Cubic Nb7Ru from first principles

Nb7Ru was modelled from V7Ru (Im-3m; itself a constructed crystal) by replacing V by Nb.

Our DFT code relaxed the cell in PBEsol, with our DFT code's soft PAW datasets, plane waves to 420 eV, Gaussian smearing of 0.1 eV. A copy was also relaxed with the machine-learned potential MACE-MPA-0, r2SCAN (VASP) and the hybrid HISS (our DFT code).

Computing times, on virtual CPUs of a shared AMD EPYC server
Method | k-points | One run
PBEsol (our DFT code) | 9×9×9 | 20 s on 1 CPU
r2SCAN (VASP) | 9×9×9 | not given
rMS-RPBEl (VASP) | 9×9×9 | not given
HSE06 (our DFT code) | 7×7×7 | 34 s on 8 CPUs
HISS (our DFT code) | 7×7×7 | 39 s on 8 CPUs
MACE-MPA-0 | n/a | under 1 s on 1 CPU
One run is the wall time to compute the 8-atom cell from scratch, at fixed geometry with those k-points, plus any analysis of its bands, orbitals and charges, which differs between methods.

PBEsol: This metal's shear constants change too much with the k-mesh or smearing to give. HISS tends to make a metal's bands too wide and its moments too large, so a GGA is often nearer to measurement. HISS is a doubly range-separated hybrid on PBE, with exact exchange only at middle range. The density of states is a broadened average over interpolated bands, and can be 20% or more from the value at the Fermi level itself.

The crystal is cubic, Im-3m (No. 229), with a = 6.460 Å. Its sites are Nb 6b (0, 0, 1/2), 8c (1/4, 1/4, 1/4); Ru 2a (0, 0, 0).

Property | PBEsol | MACE-MPA-0 | r2SCAN | HISS
Formation energy (eV/atom) | −0.116 | −0.138 | −0.133 | n/a
Volume per atom (Å³) | 16.85 | 17.48 | 17.28 | 17.09
Bulk modulus (GPa) | 201 | 199 | 193 | n/a
Density of states at E_F (states/eV per atom) | 1.02 | n/a | 1.07 | 0.93
Highest phonon at Γ (cm⁻¹) | 247 | 218 | n/a | 251

It has no band gap in PBEsol, and the states at the Fermi level are mainly Nb d. It has none in HSE06 or HISS either.

At 0 K, PBEsol finds no imaginary vibration at the zone centre, though HISS finds it unstable against strain.